Relaxed structures: F-43m LiZnN(110) on Ia-3 Sc2O3(110)

4 cells of LiZnN(110) on 1 of Sc2O3(110), with [1-11] along [1-1-1]; the film is strained by +1.2% and +1.2% in the plane and −0.5% along its normal. The learned potential PET-MAD placed the film on the substrate, for up to three pairs of terminations. DFT then relaxed up to 6 Å on each side of the interface, with the rest of the substrate held and the rest of the film rigid, and the same atoms of each slab alone.

The interface (52 Li, 52 N, 72 O, 48 Sc and 52 Zn atoms), relaxed in r2SCAN+rVV10:
276
Lattice="8.5228 0 0 -2.8409 8.0354 0 0 0 56" pbc="T T F"
O 5.066 3.939 7.002
O 7.678 1.97 7.083
O 3.161 1.71 7.235
O 2.603 6.439 7.217
Sc 1.154 2.233 7.256
Sc 7.046 3.997 7.425
Sc 1.405 8.003 7.438
O 0.702 4.106 7.564
Sc 4.493 5.791 7.591
O -1.932 6.009 7.585
Sc 4.391 2.844 8.595
O 0.416 7.025 8.831
O 5.226 0.878 8.889
O 0.933 1.186 8.911
Sc 1.641 5.304 8.905
Sc 7.297 1.265 8.988
O 3.645 4.728 9.134
O 4.749 7.262 9.149
O 6.461 3.25 9.192
Sc -1.66 7.117 9.238
O 0.826 4.019 10.395
Sc 4.036 0.143 10.532
O 3.503 2.229 10.469
O 6.346 5.679 10.679
Sc 1.421 2.01 10.769
Sc 4.25 6.023 10.753
O 2.167 6.352 10.793
O 7.85 1.783 10.994
Sc -1.213 3.865 10.993
O -0.802 8.019 11.064
Sc 1.623 4.879 12.216
O 4.864 0.724 12.306
O 4.864 7.308 12.301
O 3.78 4.787 12.374
Sc 4.059 2.727 12.464
Sc -1.623 6.744 12.464
O 1.902 2.818 12.623
O 6.095 3.15 12.554
O -0.413 5.013 12.628
Sc 6.9 1.148 12.713
O -0.671 7.935 13.882
O 1.902 5.987 13.956
Sc 4.059 6.17 13.956
O -0.413 2.155 14.13
Sc 4.261 0 14.204
Sc -1.421 4.018 14.204
O 6.095 5.88 14.278
O 6.353 0.101 14.526
Sc 1.623 1.865 14.452
O 3.78 2.048 14.452
Sc -1.218 6.888 15.695
O 6.095 3.023 15.78
O 3.78 5.217 15.785
Sc 7.305 1.291 15.944
O -0.413 4.885 15.854
Sc 1.623 5.309 15.944
O 1.902 3.248 16.034
O 0.818 0.727 16.107
O 0.818 7.311 16.102
Sc 4.059 3.157 16.192
Sc 6.9 4.161 17.435
O -2.17 6.255 17.435
O 3.659 8.032 17.361
O 3.512 1.679 17.61
Sc 1.421 2.009 17.683
Sc 4.261 6.027 17.683
O -0.671 2.338 17.757
O 2.17 5.798 17.932
Sc 1.623 7.892 17.932
O 4.864 4.021 18.006
Sc 7.305 0.861 19.175
O 0.939 0.77 19.333
O 2.023 3.291 19.259
O -0.818 4.742 19.265
Sc 4.059 2.727 19.423
Sc -1.623 6.744 19.423
O 0.413 7.168 19.513
O 5.269 0.995 19.587
O 4.743 6.836 19.582
Sc 1.218 5.165 19.672
O 5.01 3.917 20.841
O 7.584 1.969 20.915
Sc 1.218 2.152 20.915
O 2.428 6.173 21.089
Sc 4.261 0 21.163
O 3.254 1.862 21.237
Sc -1.421 4.018 21.163
Sc 4.464 5.883 21.411
O -1.902 6.066 21.411
O 0.671 4.119 21.485
O 0.956 1.188 22.724
Sc 4.458 2.858 22.656
O 0.403 7.053 22.75
O 5.267 0.858 22.833
Sc 7.312 1.271 22.858
Sc 1.617 5.315 22.903
O 6.507 3.273 23.019
O 3.637 4.744 23.041
O 4.729 7.264 22.968
Sc -1.644 7.18 23.115
O 0.821 4.004 24.336
Sc 4.025 0.141 24.412
O 3.479 2.183 24.352
O 6.316 5.708 24.502
Sc 1.432 2.019 24.648
Sc 4.212 5.983 24.638
O 2.131 6.394 24.726
O 7.913 1.673 24.825
Sc -1.242 3.873 24.818
O -0.834 8.027 24.999
O 3.616 4.672 25.992
O 6.054 2.973 26.067
Sc 1.578 4.843 26.149
Sc -1.647 6.745 26.278
O 4.729 0.667 26.431
Sc 6.761 1.023 26.365
Sc 4.073 2.764 26.354
O 4.833 7.118 26.432
O -0.583 4.994 26.543
O 1.851 2.731 26.629
Li 3.901 5.504 27.649
Li 6.668 3.598 27.724
Li 1.131 7.593 27.807
Li 1.087 1.541 27.904
N 1.742 5.477 28.248
N 7.321 1.42 28.333
N -1.184 7.447 28.266
N 4.433 3.339 28.427
Zn 2.436 3.584 28.544
Zn -0.264 5.573 28.485
Zn 5.294 7.598 28.489
Zn 5.335 1.612 28.688
Zn 2.393 0.407 29.887
Zn -0.458 2.473 29.896
Zn 5.219 4.455 29.889
Zn 2.436 6.444 29.862
N 4.524 0.404 30.021
N 1.653 2.441 30.007
N -1.142 4.476 29.973
Li -1.879 6.413 30.044
N 4.554 6.472 29.992
Li 6.66 0.369 30.144
Li 3.727 2.418 30.141
Li 0.945 4.427 30.136
Li 0.99 1.47 31.652
Zn 5.256 1.474 31.747
N 7.372 1.45 31.701
N 4.529 3.46 31.715
Li 6.671 3.485 31.659
Zn -0.433 5.497 31.735
N 1.697 5.466 31.697
Li 3.839 5.488 31.663
N -1.143 7.475 31.691
Li 1.009 7.477 31.655
Zn 5.284 7.487 31.74
Zn 2.41 3.489 31.759
Zn 2.4 0.44 33.403
N 4.53 0.44 33.403
Li 6.661 0.44 33.403
Zn -0.441 2.449 33.403
N 1.689 2.449 33.403
Li 3.82 2.449 33.403
N -1.151 4.457 33.403
Li 0.979 4.457 33.403
Zn 5.241 4.457 33.403
Li -1.862 6.466 33.403
Zn 2.4 6.466 33.403
N 4.53 6.466 33.403
Li 0.979 1.444 35.113
Zn 5.241 1.444 35.113
N 7.371 1.444 35.113
Zn 2.4 3.453 35.113
N 4.53 3.453 35.113
Li 6.661 3.453 35.113
Zn -0.441 5.462 35.113
N 1.689 5.462 35.113
Li 3.82 5.462 35.113
N -1.151 7.471 35.113
Li 0.979 7.471 35.113
Zn 5.241 7.471 35.113
Zn 2.4 0.44 36.822
N 4.53 0.44 36.822
Li 6.661 0.44 36.822
Zn -0.441 2.449 36.822
N 1.689 2.449 36.822
Li 3.82 2.449 36.822
N -1.151 4.457 36.822
Li 0.979 4.457 36.822
Zn 5.241 4.457 36.822
Li -1.862 6.466 36.822
Zn 2.4 6.466 36.822
N 4.53 6.466 36.822
Li 0.979 1.444 38.532
Zn 5.241 1.444 38.532
N 7.371 1.444 38.532
Zn 2.4 3.453 38.532
N 4.53 3.453 38.532
Li 6.661 3.453 38.532
Zn -0.441 5.462 38.532
N 1.689 5.462 38.532
Li 3.82 5.462 38.532
N -1.151 7.471 38.532
Li 0.979 7.471 38.532
Zn 5.241 7.471 38.532
Zn 2.4 0.44 40.242
N 4.53 0.44 40.242
Li 6.661 0.44 40.242
Zn -0.441 2.449 40.242
N 1.689 2.449 40.242
Li 3.82 2.449 40.242
N -1.151 4.457 40.242
Li 0.979 4.457 40.242
Zn 5.241 4.457 40.242
Li -1.862 6.466 40.242
Zn 2.4 6.466 40.242
N 4.53 6.466 40.242
Li 0.979 1.444 41.951
Zn 5.241 1.444 41.951
N 7.371 1.444 41.951
Zn 2.4 3.453 41.951
N 4.53 3.453 41.951
Li 6.661 3.453 41.951
Zn -0.441 5.462 41.951
N 1.689 5.462 41.951
Li 3.82 5.462 41.951
N -1.151 7.471 41.951
Li 0.979 7.471 41.951
Zn 5.241 7.471 41.951
Zn 2.4 0.44 43.661
N 4.53 0.44 43.661
Li 6.661 0.44 43.661
Zn -0.441 2.449 43.661
N 1.689 2.449 43.661
Li 3.82 2.449 43.661
N -1.151 4.457 43.661
Li 0.979 4.457 43.661
Zn 5.241 4.457 43.661
Li -1.862 6.466 43.661
Zn 2.4 6.466 43.661
N 4.53 6.466 43.661
N 7.37 1.443 45.345
Zn 5.251 1.459 45.339
Zn 2.41 3.467 45.339
N 4.53 3.452 45.345
Zn -0.431 5.476 45.339
N 1.689 5.461 45.345
N -1.152 7.47 45.345
Zn 5.251 7.485 45.339
Li 0.983 1.45 45.373
Li 6.665 3.459 45.373
Li 3.824 5.468 45.373
Li 0.983 7.477 45.373
Li 6.628 0.395 46.99
Li 3.788 2.403 46.99
Li 0.947 4.412 46.99
Li -1.894 6.421 46.99
Zn 2.386 0.423 47.114
N 4.524 0.433 47.107
Zn -0.455 2.432 47.114
N 1.683 2.442 47.107
Zn 5.227 4.441 47.114
N -1.158 4.451 47.107
Zn 2.386 6.45 47.114
N 4.524 6.46 47.107
Zn 5.377 1.639 48.552
Zn 2.536 3.647 48.552
Zn -0.305 5.656 48.552
Zn 5.377 7.665 48.552
N 7.353 1.418 48.694
N 4.512 3.427 48.694
N 1.671 5.436 48.694
N -1.17 7.445 48.694
Li 0.983 1.46 49.031
Li 6.665 3.469 49.031
Li 3.824 5.478 49.031
Li 0.983 7.487 49.031

The strained slab of F-43m LiZnN(110) alone (52 Li, 52 N and 52 Zn atoms), relaxed in r2SCAN+rVV10:
156
Lattice="8.5228 0 0 -2.8409 8.0354 0 0 0 34.56" pbc="T T F"
Li 0.987 1.451 6.749
Li 6.666 3.459 6.745
Li 3.825 5.47 6.748
Li 0.983 7.478 6.747
N 7.353 1.409 7.114
N 4.512 3.417 7.114
N 1.671 5.426 7.114
N -1.17 7.435 7.114
Zn 5.383 1.634 7.277
Zn 2.542 3.644 7.277
Zn -0.299 5.652 7.277
Zn 5.383 7.662 7.276
Zn 2.392 0.421 8.689
N 4.527 0.426 8.713
Zn -0.449 2.431 8.688
N 1.686 2.435 8.713
N -1.155 4.444 8.713
Zn 5.233 4.439 8.688
Zn 2.392 6.448 8.689
N 4.527 6.452 8.713
Li 6.63 0.385 8.824
Li 3.788 2.394 8.824
Li 0.948 4.402 8.824
Li -1.894 6.411 8.824
Li 0.988 1.449 10.426
Li 6.67 3.457 10.426
Li 3.829 5.466 10.426
Li 0.988 7.475 10.427
N 7.37 1.432 10.472
Zn 5.256 1.456 10.484
N 4.529 3.441 10.472
Zn 2.415 3.465 10.484
Zn -0.426 5.474 10.484
N 1.688 5.45 10.472
N -1.153 7.459 10.472
Zn 5.256 7.483 10.484
Zn 2.398 0.428 12.156
N 4.529 0.428 12.156
Li 6.66 0.428 12.156
Zn -0.443 2.437 12.156
N 1.688 2.437 12.156
Li 3.819 2.437 12.156
N -1.153 4.446 12.156
Li 0.978 4.446 12.156
Zn 5.239 4.446 12.156
Li -1.863 6.455 12.156
Zn 2.398 6.455 12.156
N 4.529 6.455 12.156
Li 0.978 1.433 13.865
Zn 5.239 1.433 13.865
N 7.37 1.433 13.865
Zn 2.398 3.442 13.865
N 4.529 3.442 13.865
Li 6.66 3.442 13.865
Zn -0.442 5.45 13.865
N 1.688 5.45 13.865
Li 3.819 5.45 13.865
N -1.153 7.459 13.865
Li 0.978 7.459 13.865
Zn 5.239 7.459 13.865
Zn 2.398 0.428 15.575
N 4.529 0.428 15.575
Li 6.66 0.428 15.575
Zn -0.443 2.437 15.575
N 1.688 2.437 15.575
Li 3.819 2.437 15.575
N -1.153 4.446 15.575
Li 0.978 4.446 15.575
Zn 5.239 4.446 15.575
Li -1.863 6.455 15.575
Zn 2.398 6.455 15.575
N 4.529 6.455 15.575
Li 0.978 1.433 17.285
Zn 5.239 1.433 17.285
N 7.37 1.433 17.285
Zn 2.398 3.442 17.285
N 4.529 3.442 17.285
Li 6.66 3.442 17.285
Zn -0.442 5.45 17.285
N 1.688 5.45 17.285
Li 3.819 5.45 17.285
N -1.153 7.459 17.285
Li 0.978 7.459 17.285
Zn 5.239 7.459 17.285
Zn 2.398 0.428 18.994
N 4.529 0.428 18.994
Li 6.66 0.428 18.994
Zn -0.443 2.437 18.994
N 1.688 2.437 18.994
Li 3.819 2.437 18.994
N -1.153 4.446 18.994
Li 0.978 4.446 18.994
Zn 5.239 4.446 18.994
Li -1.863 6.455 18.994
Zn 2.398 6.455 18.994
N 4.529 6.455 18.994
Li 0.978 1.433 20.704
Zn 5.239 1.433 20.704
N 7.37 1.433 20.704
Zn 2.398 3.442 20.704
N 4.529 3.442 20.704
Li 6.66 3.442 20.704
Zn -0.442 5.45 20.704
N 1.688 5.45 20.704
Li 3.819 5.45 20.704
N -1.153 7.459 20.704
Li 0.978 7.459 20.704
Zn 5.239 7.459 20.704
Zn 2.398 0.428 22.413
N 4.529 0.428 22.413
Li 6.66 0.428 22.413
Zn -0.443 2.437 22.413
N 1.688 2.437 22.413
Li 3.819 2.437 22.413
N -1.153 4.446 22.413
Li 0.978 4.446 22.413
Zn 5.239 4.446 22.413
Li -1.863 6.455 22.413
Zn 2.398 6.455 22.413
N 4.529 6.455 22.413
Li 0.982 1.439 24.126
Zn 5.25 1.447 24.091
N 7.369 1.432 24.098
N 4.528 3.441 24.098
Li 6.664 3.448 24.126
Zn 2.409 3.456 24.091
N 1.687 5.449 24.098
Zn -0.432 5.465 24.091
Li 3.823 5.457 24.126
N -1.154 7.458 24.098
Li 0.982 7.465 24.126
Zn 5.25 7.474 24.091
Li 6.627 0.383 25.743
Li 3.786 2.392 25.743
Li 0.945 4.401 25.743
Li -1.896 6.41 25.743
Zn 2.385 0.412 25.866
N 4.522 0.422 25.859
Zn -0.456 2.421 25.866
N 1.681 2.431 25.859
N -1.159 4.439 25.859
Zn 5.226 4.43 25.866
Zn 2.385 6.439 25.866
N 4.522 6.448 25.859
Zn 5.376 1.627 27.305
Zn 2.535 3.636 27.305
Zn -0.306 5.645 27.305
Zn 5.376 7.654 27.305
N 7.352 1.407 27.447
N 4.511 3.416 27.447
N 1.67 5.425 27.447
N -1.171 7.434 27.447
Li 0.982 1.449 27.784
Li 6.664 3.458 27.784
Li 3.823 5.466 27.784
Li 0.982 7.475 27.784

The interface (52 Li, 52 N, 72 O, 48 Sc and 52 Zn atoms), relaxed in r2SCAN+rVV10:
276
Lattice="8.5228 0 0 -2.8409 8.0354 0 0 0 56" pbc="T T F"
O 0.885 1.275 7.047
O 0.315 6.831 7.042
O 5.252 0.991 7.132
Sc 4.626 2.942 7.164
O 3.568 4.7 7.205
Sc 7.327 1.28 7.348
Sc 1.642 5.369 7.325
O 6.525 3.292 7.36
O 4.826 7.355 7.404
Sc -1.615 7.319 7.492
Sc 4.08 0.155 8.546
O 0.819 4.048 8.528
O 3.53 2.274 8.686
O 6.374 5.714 8.836
Sc 4.32 6.022 8.786
Sc 1.431 2.044 8.851
O 2.201 6.366 8.953
Sc -1.215 3.912 9.147
O 2.016 0.049 9.206
O -0.637 1.825 9.216
O 4.854 0.717 10.448
Sc 1.647 4.875 10.418
O 3.778 4.79 10.535
O 4.861 7.302 10.465
Sc -1.639 6.75 10.636
Sc 4.061 2.735 10.661
O 6.09 3.157 10.719
O 1.902 2.85 10.794
O -0.4 5.02 10.794
Sc 6.887 1.134 10.886
O -0.671 7.935 12.03
O 1.902 5.987 12.104
Sc 4.059 6.17 12.104
O -0.413 2.155 12.279
Sc 4.261 0 12.352
Sc -1.421 4.018 12.352
O 6.095 5.88 12.426
Sc 1.623 1.865 12.601
O 3.78 2.048 12.601
O 6.353 0.101 12.674
Sc -1.218 6.888 13.844
O 6.095 3.023 13.928
O 3.78 5.217 13.934
O -0.413 4.885 14.002
Sc 7.305 1.291 14.092
Sc 1.623 5.309 14.092
O 1.902 3.248 14.182
O 0.818 0.727 14.256
Sc 4.059 3.157 14.34
O 0.818 7.311 14.251
O 3.659 8.032 15.51
Sc 6.9 4.161 15.583
O -2.17 6.255 15.583
O 3.512 1.679 15.758
Sc 1.421 2.009 15.832
Sc 4.261 6.027 15.832
O -0.671 2.338 15.905
O 2.17 5.798 16.08
Sc 1.623 7.892 16.08
O 4.864 4.021 16.154
Sc 7.305 0.861 17.323
O 2.023 3.291 17.408
O -0.818 4.742 17.413
O 0.939 0.77 17.481
Sc 4.059 2.727 17.572
Sc -1.623 6.744 17.572
O 5.269 0.995 17.735
O 4.743 6.836 17.73
O 0.413 7.168 17.661
Sc 1.218 5.165 17.82
O 5.01 3.917 18.989
O 7.584 1.969 19.063
Sc 1.218 2.152 19.063
O 2.428 6.173 19.237
Sc 4.261 0 19.311
Sc -1.421 4.018 19.311
O 3.254 1.862 19.385
O 0.671 4.119 19.633
Sc 4.464 5.883 19.559
O -1.902 6.066 19.56
Sc 4.464 2.87 20.803
O 0.939 1.2 20.892
O 0.413 7.04 20.887
O 5.269 0.867 20.961
Sc 7.305 1.291 21.051
Sc 1.623 5.309 21.051
O 4.743 7.266 21.141
O 6.5 3.294 21.209
O 3.659 4.745 21.215
Sc -1.623 7.174 21.299
O 0.806 4.028 22.446
Sc 4.049 0.149 22.539
O 3.509 2.233 22.523
O 6.364 5.699 22.721
Sc 1.422 2.017 22.752
Sc 4.275 6.02 22.793
O 2.185 6.37 22.849
O 7.846 1.778 23.009
Sc -1.202 3.876 22.998
O 2.01 0.008 23.121
Sc 1.655 4.915 24.269
O 4.835 0.747 24.373
O 3.792 4.792 24.437
O 4.871 7.288 24.389
Sc 4.038 2.734 24.528
O 1.929 2.864 24.606
O 6.07 3.148 24.581
Sc -1.626 6.728 24.568
Sc 6.884 1.107 24.734
O -0.395 5.008 24.684
O -0.689 7.943 25.947
O -0.394 2.162 25.967
O 1.925 6.016 25.97
Sc 7.098 3.957 26.105
Sc 4.041 6.165 26.064
Sc 1.575 1.775 26.289
O 6.09 5.76 26.322
Sc 1.404 7.984 26.261
O 6.373 0.13 26.602
O 3.714 2.159 26.573
Li 7.426 1.443 27.575
Li 4.447 3.446 27.832
Li 1.788 5.585 27.83
Li -0.99 7.394 27.779
N 6.814 3.583 28.241
N 3.891 5.553 28.23
N 1.19 1.617 28.362
Zn 5.905 5.435 28.364
N 1.122 7.598 28.362
Zn 3.208 1.41 28.532
Zn 3.175 7.481 28.489
Zn 0.225 3.317 28.624
Zn 0.375 0.521 29.848
Zn 6.079 2.524 29.831
Zn 3.216 4.563 29.852
N -1.773 6.553 29.897
Zn 0.372 6.555 29.888
N 6.788 0.525 29.989
N 3.967 2.557 29.977
N 1.074 4.545 29.952
Li -1.084 4.633 30.022
Li 4.675 6.566 30.043
Li 4.686 0.535 30.097
Li 1.874 2.564 30.093
Li 7.47 1.507 31.625
Li 4.638 3.518 31.612
Li 1.787 5.525 31.63
Li -1.066 7.545 31.618
N 1.094 1.526 31.671
Zn 3.213 1.5 31.716
Zn 0.345 3.517 31.692
N 6.769 3.543 31.652
N 3.927 5.542 31.658
Zn 6.038 5.524 31.701
N 1.086 7.547 31.678
Zn 3.219 7.523 31.707
Zn 0.382 0.526 33.364
Li 4.643 0.526 33.364
N 6.774 0.526 33.364
Li 1.802 2.535 33.364
N 3.933 2.535 33.364
Zn 6.064 2.535 33.364
Li -1.039 4.544 33.364
N 1.092 4.544 33.364
Zn 3.223 4.544 33.364
N -1.749 6.553 33.364
Zn 0.382 6.553 33.364
Li 4.643 6.553 33.364
N 1.092 1.531 35.074
Zn 3.223 1.531 35.074
Li 7.484 1.531 35.074
Zn 0.382 3.54 35.074
Li 4.643 3.54 35.074
N 6.774 3.54 35.074
Li 1.802 5.549 35.074
N 3.933 5.549 35.074
Zn 6.064 5.549 35.074
Li -1.039 7.558 35.074
N 1.092 7.558 35.074
Zn 3.223 7.558 35.074
Zn 0.382 0.526 36.783
Li 4.643 0.526 36.783
N 6.774 0.526 36.783
Li 1.802 2.535 36.783
N 3.933 2.535 36.783
Zn 6.064 2.535 36.783
Li -1.039 4.544 36.783
N 1.092 4.544 36.783
Zn 3.223 4.544 36.783
N -1.749 6.553 36.783
Zn 0.382 6.553 36.783
Li 4.643 6.553 36.783
N 1.092 1.531 38.493
Zn 3.223 1.531 38.493
Li 7.484 1.531 38.493
Zn 0.382 3.54 38.493
Li 4.643 3.54 38.493
N 6.774 3.54 38.493
Li 1.802 5.549 38.493
N 3.933 5.549 38.493
Zn 6.064 5.549 38.493
Li -1.039 7.558 38.493
N 1.092 7.558 38.493
Zn 3.223 7.558 38.493
Zn 0.382 0.526 40.203
Li 4.643 0.526 40.203
N 6.774 0.526 40.203
Li 1.802 2.535 40.203
N 3.933 2.535 40.203
Zn 6.064 2.535 40.203
Li -1.039 4.544 40.203
N 1.092 4.544 40.203
Zn 3.223 4.544 40.203
N -1.749 6.553 40.203
Zn 0.382 6.553 40.203
Li 4.643 6.553 40.203
N 1.092 1.531 41.912
Zn 3.223 1.531 41.912
Li 7.484 1.531 41.912
Zn 0.382 3.54 41.912
Li 4.643 3.54 41.912
N 6.774 3.54 41.912
Li 1.802 5.549 41.912
N 3.933 5.549 41.912
Zn 6.064 5.549 41.912
Li -1.039 7.558 41.912
N 1.092 7.558 41.912
Zn 3.223 7.558 41.912
Zn 0.382 0.526 43.622
Li 4.643 0.526 43.622
N 6.774 0.526 43.622
Li 1.802 2.535 43.622
N 3.933 2.535 43.622
Zn 6.064 2.535 43.622
Li -1.039 4.544 43.622
N 1.092 4.544 43.622
Zn 3.223 4.544 43.622
N -1.749 6.553 43.622
Zn 0.382 6.553 43.622
Li 4.643 6.553 43.622
N 1.093 1.532 45.306
Zn 3.213 1.516 45.3
Li 7.48 1.525 45.334
Zn 0.372 3.525 45.3
Li 4.639 3.534 45.334
N 6.775 3.541 45.306
Li 1.798 5.543 45.334
N 3.934 5.55 45.306
Zn 6.053 5.534 45.3
Zn 3.212 7.543 45.3
Li -1.043 7.552 45.334
N 1.093 7.559 45.306
Li 4.675 0.572 46.951
Li 1.834 2.581 46.951
Li -1.007 4.59 46.951
Li 4.675 6.599 46.951
Zn 0.392 0.545 47.075
N 6.778 0.535 47.068
N 3.937 2.544 47.068
Zn 6.074 2.554 47.075
N 1.096 4.553 47.068
Zn 3.234 4.562 47.075
N -1.745 6.562 47.068
Zn 0.392 6.571 47.075
Zn 3.085 1.337 48.513
Zn 0.244 3.346 48.513
Zn 5.926 5.355 48.513
Zn 3.085 7.364 48.513
N 1.11 1.557 48.655
N 6.792 3.566 48.655
N 3.951 5.574 48.655
N 1.11 7.583 48.655
Li 7.471 1.522 48.992
Li 4.63 3.53 48.992
Li 1.789 5.539 48.992
Li -1.052 7.548 48.992
